Relaxed structures from a DFT study of O at the Σ7 (0001) twist grain boundary in hcp Ru

They can include metastable forms and reference structures, such as a clean host or a free molecule. Learned potentials proposed many of the starting structures, and made any amorphous part.

A slab (ORu252), relaxed in r2SCAN with the first 42 atoms held:
253
Lattice="12.3917 0 0 -6.1959 10.7316 0 0 0 36.44" pbc="T T F"
Ru -0.404 1.616 17.037
Ru 4.999 2.562 17.022
Ru 7.678 3.186 17.038
Ru 5.791 5.193 17.037
Ru -1.197 6.139 17.022
Ru 1.482 6.764 17.038
Ru -0.404 8.771 17.037
Ru 4.999 9.717 17.022
Ru -4.714 10.341 17.038
Ru 4.094 0.047 17.108
Ru 6.776 0.592 17.065
Ru 9.41 1.075 17.054
Ru 2.312 2.092 17.068
Ru 10.29 3.625 17.108
Ru 0.58 4.17 17.065
Ru 3.214 4.652 17.054
Ru 8.508 5.67 17.068
Ru 4.094 7.202 17.108
Ru 6.776 7.747 17.065
Ru -2.982 8.229 17.054
Ru 2.312 9.247 17.068
Ru 2.089 3.521 19.33
Ru 8.285 7.098 19.33
Ru 2.089 10.676 19.33
Ru 5.636 0.456 19.384
Ru 2.968 0.955 19.371
Ru 0.403 1.478 19.4
Ru 10.098 1.994 19.373
Ru 7.394 2.418 19.402
Ru 4.719 3.048 19.416
Ru -0.56 4.034 19.384
Ru 9.164 4.532 19.371
Ru 6.599 5.055 19.4
Ru 3.901 5.571 19.373
Ru 1.198 5.995 19.402
Ru -1.477 6.625 19.416
Ru 5.636 7.611 19.384
Ru 2.968 8.11 19.371
Ru 0.403 8.633 19.4
Ru -2.294 9.148 19.373
Ru -4.998 9.573 19.402
Ru 4.719 10.202 19.416
Ru 8.223 0.065 6.5
Ru 10.878 0.575 6.503
Ru 1.143 1.089 6.503
Ru 3.798 1.6 6.502
Ru 6.455 2.108 6.503
Ru 9.107 2.619 6.502
Ru -0.626 3.13 6.502
Ru 2.027 3.642 6.5
Ru 4.682 4.152 6.503
Ru 7.339 4.666 6.503
Ru -2.398 5.177 6.502
Ru 0.259 5.685 6.503
Ru 2.912 6.196 6.502
Ru 5.57 6.708 6.502
Ru -4.169 7.219 6.5
Ru -1.514 7.729 6.503
Ru 1.143 8.243 6.503
Ru 3.798 8.754 6.502
Ru 6.455 9.263 6.503
Ru -3.284 9.773 6.502
Ru -0.626 10.285 6.502
Ru 4.094 0.065 8.549
Ru 6.749 0.577 8.547
Ru 9.405 1.089 8.546
Ru -0.332 1.599 8.545
Ru 2.324 2.109 8.547
Ru 4.979 2.621 8.544
Ru 7.635 3.132 8.545
Ru -2.102 3.642 8.549
Ru 0.553 4.154 8.547
Ru 3.21 4.666 8.546
Ru 5.864 5.176 8.545
Ru 8.52 5.686 8.547
Ru -1.217 6.198 8.544
Ru 1.439 6.709 8.545
Ru 4.094 7.22 8.549
Ru 6.749 7.731 8.547
Ru -2.986 8.243 8.546
Ru -0.332 8.753 8.545
Ru 2.324 9.264 8.547
Ru 4.979 9.775 8.544
Ru -4.757 10.286 8.545
Ru 8.224 0.065 10.673
Ru 10.879 0.577 10.686
Ru 1.144 1.086 10.684
Ru 3.798 1.597 10.679
Ru 6.454 2.108 10.685
Ru 9.111 2.62 10.68
Ru -0.628 3.132 10.679
Ru 2.028 3.642 10.672
Ru 4.683 4.154 10.686
Ru 7.34 4.664 10.684
Ru -2.398 5.174 10.679
Ru 0.258 5.685 10.685
Ru 2.915 6.197 10.68
Ru 5.568 6.709 10.679
Ru -4.168 7.219 10.673
Ru -1.513 7.731 10.686
Ru 1.144 8.241 10.684
Ru 3.798 8.751 10.679
Ru 6.454 9.262 10.685
Ru -3.281 9.774 10.68
Ru -0.628 10.286 10.679
Ru 4.096 0.063 12.846
Ru 6.752 0.576 12.835
Ru 9.403 1.087 12.837
Ru -0.338 1.598 12.832
Ru 2.326 2.108 12.836
Ru 4.984 2.615 12.83
Ru 7.637 3.139 12.832
Ru -2.1 3.64 12.846
Ru 0.556 4.153 12.835
Ru 3.207 4.664 12.837
Ru 5.858 5.176 12.832
Ru 8.522 5.685 12.836
Ru -1.212 6.192 12.83
Ru 1.442 6.716 12.832
Ru 4.096 7.218 12.846
Ru 6.752 7.73 12.835
Ru -2.989 8.242 12.837
Ru -0.338 8.753 12.832
Ru 2.326 9.262 12.836
Ru 4.984 9.769 12.83
Ru -4.754 10.293 12.832
Ru 8.224 0.059 14.925
Ru 2.028 3.636 14.925
Ru 8.224 7.213 14.925
Ru 10.87 0.562 14.966
Ru 1.134 1.104 14.961
Ru 3.792 1.588 14.961
Ru 6.475 2.106 14.961
Ru 9.116 2.618 14.969
Ru -0.623 3.141 14.962
Ru 4.674 4.139 14.966
Ru 7.33 4.681 14.961
Ru -2.404 5.165 14.961
Ru 0.28 5.683 14.961
Ru 2.92 6.195 14.969
Ru 5.573 6.718 14.962
Ru -1.522 7.716 14.966
Ru 1.134 8.258 14.961
Ru 3.792 8.742 14.961
Ru 6.475 9.261 14.961
Ru -3.276 9.772 14.969
Ru -0.623 10.296 14.962
Ru 1.523 0.432 21.482
Ru 11.257 0.978 21.474
Ru 8.605 1.468 21.477
Ru 5.92 1.978 21.471
Ru 3.271 2.49 21.479
Ru 0.629 3.009 21.471
Ru 10.359 3.515 21.513
Ru 7.719 4.008 21.478
Ru 5.062 4.556 21.476
Ru 2.409 5.045 21.476
Ru -0.275 5.556 21.471
Ru -2.925 6.069 21.478
Ru 6.824 6.585 21.468
Ru 4.163 7.093 21.515
Ru 1.523 7.584 21.477
Ru -1.134 8.132 21.479
Ru -3.786 8.621 21.482
Ru 5.92 9.133 21.476
Ru 3.272 9.645 21.479
Ru 0.629 10.163 21.469
Ru -2.033 10.67 21.512
Ru 5.644 0.445 23.6
Ru 2.989 0.963 23.606
Ru 0.341 1.471 23.61
Ru 10.069 1.983 23.603
Ru 7.411 2.485 23.607
Ru 4.755 3.01 23.608
Ru 2.102 3.516 23.593
Ru -0.552 4.024 23.603
Ru 9.186 4.537 23.602
Ru 6.536 5.045 23.605
Ru 3.872 5.56 23.605
Ru 1.215 6.063 23.609
Ru -1.44 6.587 23.609
Ru -4.092 7.091 23.596
Ru 5.639 7.599 23.606
Ru 2.988 8.114 23.603
Ru 0.341 8.62 23.607
Ru -2.319 9.134 23.607
Ru -4.981 9.639 23.594
Ru 4.753 10.161 23.612
Ru 2.102 10.669 23.593
Ru 11.247 0.96 25.739
Ru 6.822 6.581 25.745
Ru 1.512 0.45 25.754
Ru 8.594 1.469 25.758
Ru 5.937 1.98 25.75
Ru 3.279 2.487 25.765
Ru 0.625 3.001 25.765
Ru -2.028 3.515 25.765
Ru 7.708 4.028 25.753
Ru 5.05 4.537 25.752
Ru 2.396 5.047 25.763
Ru -0.257 5.558 25.756
Ru -2.919 6.072 25.765
Ru 4.171 7.091 25.773
Ru 1.511 7.602 25.758
Ru -1.146 8.117 25.761
Ru -3.798 8.623 25.76
Ru 5.938 9.134 25.751
Ru 3.286 9.648 25.766
Ru 0.627 10.158 25.756
Ru -2.028 10.668 25.752
Ru -4.98 9.647 27.841
Ru 5.654 0.453 27.888
Ru 2.976 0.957 27.905
Ru 0.343 1.466 27.908
Ru 10.058 1.985 27.888
Ru 7.413 2.492 27.886
Ru 4.755 3.005 27.889
Ru 2.103 3.514 27.885
Ru -0.551 4.026 27.892
Ru 9.187 4.538 27.887
Ru 6.528 5.036 27.889
Ru 3.871 5.556 27.892
Ru 1.217 6.069 27.901
Ru -1.439 6.579 27.889
Ru -4.091 7.103 27.904
Ru 5.642 7.613 27.907
Ru 2.987 8.115 27.886
Ru 0.333 8.624 27.893
Ru -2.33 9.128 27.905
Ru 4.767 10.148 27.91
Ru 2.101 10.665 27.885
Ru 11.193 1.01 29.925
Ru 8.586 1.461 29.936
Ru 5.928 1.992 29.933
Ru 3.267 2.47 29.943
Ru 0.636 2.993 29.945
Ru -2.024 3.506 29.937
Ru 7.724 4.026 29.934
Ru 5.057 4.546 29.934
Ru 2.386 5.043 29.937
Ru -0.262 5.57 29.935
Ru -2.924 6.093 29.943
Ru 6.806 6.508 29.926
Ru 4.17 7.106 29.946
Ru 1.525 7.597 29.936
Ru -1.158 8.113 29.943
Ru 3.307 9.643 29.944
Ru 0.615 10.157 29.936
Ru -1.957 10.693 29.927
Ru 1.531 0.542 30.001
Ru -3.726 8.561 30.001
Ru 5.843 9.103 30.002
O -4.981 9.646 31.091

A slab (ORu252), relaxed in r2SCAN with the first 42 atoms held:
253
Lattice="12.3917 0 0 -6.1959 10.7316 0 0 0 36.44" pbc="T T F"
Ru -0.404 1.616 17.037
Ru 4.999 2.562 17.022
Ru 7.678 3.186 17.038
Ru 5.791 5.193 17.037
Ru -1.197 6.139 17.022
Ru 1.482 6.764 17.038
Ru -0.404 8.771 17.037
Ru 4.999 9.717 17.022
Ru -4.714 10.341 17.038
Ru 4.094 0.047 17.108
Ru 6.776 0.592 17.065
Ru 9.41 1.075 17.054
Ru 2.312 2.092 17.068
Ru 10.29 3.625 17.108
Ru 0.58 4.17 17.065
Ru 3.214 4.652 17.054
Ru 8.508 5.67 17.068
Ru 4.094 7.202 17.108
Ru 6.776 7.747 17.065
Ru -2.982 8.229 17.054
Ru 2.312 9.247 17.068
Ru 2.089 3.521 19.33
Ru 8.285 7.098 19.33
Ru 2.089 10.676 19.33
Ru 5.636 0.456 19.384
Ru 2.968 0.955 19.371
Ru 0.403 1.478 19.4
Ru 10.098 1.994 19.373
Ru 7.394 2.418 19.402
Ru 4.719 3.048 19.416
Ru -0.56 4.034 19.384
Ru 9.164 4.532 19.371
Ru 6.599 5.055 19.4
Ru 3.901 5.571 19.373
Ru 1.198 5.995 19.402
Ru -1.477 6.625 19.416
Ru 5.636 7.611 19.384
Ru 2.968 8.11 19.371
Ru 0.403 8.633 19.4
Ru -2.294 9.148 19.373
Ru -4.998 9.573 19.402
Ru 4.719 10.202 19.416
Ru 8.232 0.049 6.501
Ru 10.886 0.559 6.504
Ru 1.151 1.073 6.503
Ru 3.806 1.584 6.503
Ru 6.463 2.092 6.504
Ru 9.116 2.603 6.502
Ru -0.617 3.115 6.502
Ru 2.036 3.626 6.501
Ru 4.69 4.136 6.504
Ru 7.347 4.651 6.503
Ru -2.39 5.161 6.503
Ru 0.267 5.67 6.504
Ru 2.92 6.181 6.502
Ru 5.579 6.692 6.502
Ru 8.231 7.203 6.501
Ru -1.506 7.713 6.504
Ru 1.151 8.228 6.503
Ru 3.806 8.738 6.503
Ru 6.463 9.247 6.504
Ru -3.276 9.758 6.502
Ru -0.617 10.269 6.502
Ru 4.102 0.051 8.549
Ru 6.756 0.562 8.547
Ru 9.413 1.074 8.546
Ru -0.324 1.584 8.545
Ru 2.332 2.095 8.547
Ru 4.987 2.606 8.544
Ru 7.643 3.117 8.545
Ru -2.094 3.628 8.549
Ru 0.56 4.139 8.547
Ru 3.217 4.651 8.546
Ru 5.872 5.161 8.545
Ru 8.528 5.672 8.547
Ru -1.209 6.183 8.545
Ru 1.447 6.694 8.545
Ru 4.102 7.205 8.549
Ru 6.756 7.717 8.547
Ru -2.979 8.229 8.546
Ru -0.324 8.738 8.545
Ru 2.332 9.249 8.547
Ru 4.987 9.761 8.545
Ru -4.749 10.271 8.545
Ru 8.231 0.052 10.673
Ru 10.885 0.565 10.687
Ru 1.151 1.074 10.684
Ru 3.804 1.585 10.679
Ru 6.46 2.096 10.685
Ru 9.117 2.607 10.68
Ru -0.621 3.12 10.679
Ru 2.035 3.63 10.673
Ru 4.69 4.142 10.687
Ru 7.346 4.651 10.684
Ru -2.392 5.162 10.679
Ru 0.264 5.673 10.685
Ru 2.921 6.184 10.68
Ru 5.574 6.697 10.679
Ru -4.161 7.207 10.673
Ru -1.506 7.719 10.687
Ru 1.151 8.229 10.684
Ru 3.804 8.739 10.679
Ru 6.46 9.25 10.685
Ru -3.275 9.762 10.68
Ru -0.621 10.274 10.679
Ru 4.1 0.055 12.846
Ru 6.756 0.567 12.834
Ru 9.407 1.079 12.837
Ru -0.334 1.59 12.832
Ru 2.33 2.1 12.836
Ru 4.988 2.606 12.83
Ru 7.642 3.13 12.832
Ru -2.095 3.632 12.846
Ru 0.56 4.145 12.834
Ru 3.211 4.656 12.837
Ru 5.862 5.167 12.832
Ru 8.526 5.677 12.836
Ru -1.208 6.184 12.83
Ru 1.446 6.707 12.832
Ru 4.1 7.209 12.846
Ru 6.756 7.722 12.835
Ru -2.984 8.233 12.837
Ru -0.334 8.744 12.832
Ru 2.33 9.254 12.836
Ru 4.988 9.761 12.831
Ru -4.75 10.285 12.832
Ru 8.226 0.055 14.925
Ru 2.03 3.632 14.925
Ru 8.226 7.209 14.926
Ru 10.872 0.558 14.966
Ru 1.136 1.1 14.961
Ru 3.795 1.584 14.961
Ru 6.478 2.102 14.961
Ru 9.118 2.614 14.969
Ru -0.62 3.137 14.961
Ru 4.676 4.135 14.966
Ru 7.332 4.677 14.961
Ru -2.401 5.161 14.96
Ru 0.282 5.679 14.962
Ru 2.922 6.191 14.969
Ru 5.576 6.714 14.962
Ru -1.52 7.712 14.966
Ru 1.136 8.254 14.961
Ru 3.795 8.738 14.961
Ru 6.478 9.257 14.962
Ru -3.274 9.768 14.969
Ru -0.62 10.292 14.962
Ru 1.522 0.433 21.477
Ru 11.258 0.982 21.479
Ru 8.604 1.471 21.477
Ru 5.921 1.981 21.473
Ru 3.27 2.494 21.477
Ru 0.627 3.011 21.472
Ru 10.359 3.518 21.516
Ru 7.719 4.01 21.477
Ru 5.062 4.559 21.476
Ru 2.408 5.048 21.476
Ru -0.275 5.559 21.471
Ru -2.924 6.071 21.477
Ru 6.824 6.589 21.469
Ru 4.162 7.096 21.513
Ru 1.522 7.588 21.478
Ru -1.134 8.135 21.477
Ru -3.787 8.626 21.478
Ru 5.921 9.136 21.471
Ru 3.271 9.649 21.477
Ru 0.629 10.167 21.47
Ru -2.035 10.673 21.513
Ru 5.641 0.451 23.601
Ru 2.986 0.966 23.604
Ru 0.336 1.476 23.609
Ru 10.072 1.99 23.607
Ru 7.41 2.491 23.608
Ru 4.755 3.015 23.607
Ru 2.099 3.521 23.592
Ru -0.555 4.025 23.605
Ru 9.185 4.543 23.602
Ru 6.535 5.051 23.605
Ru 3.873 5.565 23.602
Ru 1.214 6.069 23.608
Ru -1.441 6.592 23.61
Ru -4.095 7.099 23.592
Ru 5.641 7.605 23.6
Ru 2.987 8.121 23.602
Ru 0.34 8.629 23.606
Ru -2.323 9.142 23.603
Ru -4.982 9.646 23.608
Ru 4.755 10.171 23.608
Ru 2.102 10.677 23.594
Ru 7.706 4.033 25.749
Ru 5.939 9.145 25.748
Ru 1.511 0.457 25.753
Ru 11.246 0.966 25.771
Ru 8.59 1.478 25.758
Ru 5.937 1.991 25.752
Ru 3.277 2.498 25.755
Ru 0.629 3.015 25.776
Ru -2.032 3.526 25.783
Ru 5.049 4.546 25.753
Ru 2.394 5.058 25.755
Ru -0.259 5.568 25.75
Ru -2.913 6.079 25.755
Ru 6.821 6.589 25.759
Ru 4.167 7.101 25.766
Ru 1.511 7.612 25.754
Ru -1.147 8.121 25.753
Ru -3.802 8.633 25.759
Ru 3.277 9.659 25.756
Ru 0.627 10.168 25.758
Ru -2.031 10.68 25.765
Ru 5.642 0.457 27.886
Ru 2.985 0.975 27.894
Ru 0.335 1.477 27.894
Ru 10.061 1.99 27.893
Ru 7.411 2.506 27.895
Ru 4.752 3.012 27.892
Ru 2.113 3.531 27.874
Ru -0.552 4.042 27.894
Ru 9.17 4.556 27.875
Ru 6.527 5.056 27.894
Ru 3.869 5.568 27.892
Ru 1.219 6.079 27.896
Ru -1.444 6.587 27.897
Ru -4.092 7.098 27.888
Ru 5.643 7.614 27.893
Ru 2.987 8.129 27.89
Ru 0.33 8.636 27.887
Ru -2.324 9.145 27.885
Ru -4.983 9.655 27.896
Ru 4.755 10.155 27.878
Ru 2.105 10.677 27.892
Ru 1.554 0.423 29.936
Ru 8.536 1.466 29.937
Ru 5.927 1.991 29.934
Ru 3.269 2.505 29.934
Ru 7.712 4.031 29.932
Ru 5.058 4.552 29.935
Ru 2.39 5.06 29.933
Ru -0.251 5.626 29.936
Ru -2.909 6.07 29.933
Ru 6.813 6.598 29.936
Ru 4.163 7.095 29.937
Ru 1.515 7.621 29.935
Ru -1.147 8.124 29.932
Ru -3.796 8.633 29.936
Ru 5.937 9.151 29.931
Ru 3.287 9.666 29.933
Ru 0.628 10.169 29.935
Ru -2.033 10.684 29.935
Ru 11.251 1.022 29.994
Ru 0.581 2.995 29.996
Ru -1.994 3.498 30.002
O -0.851 2.506 31.352
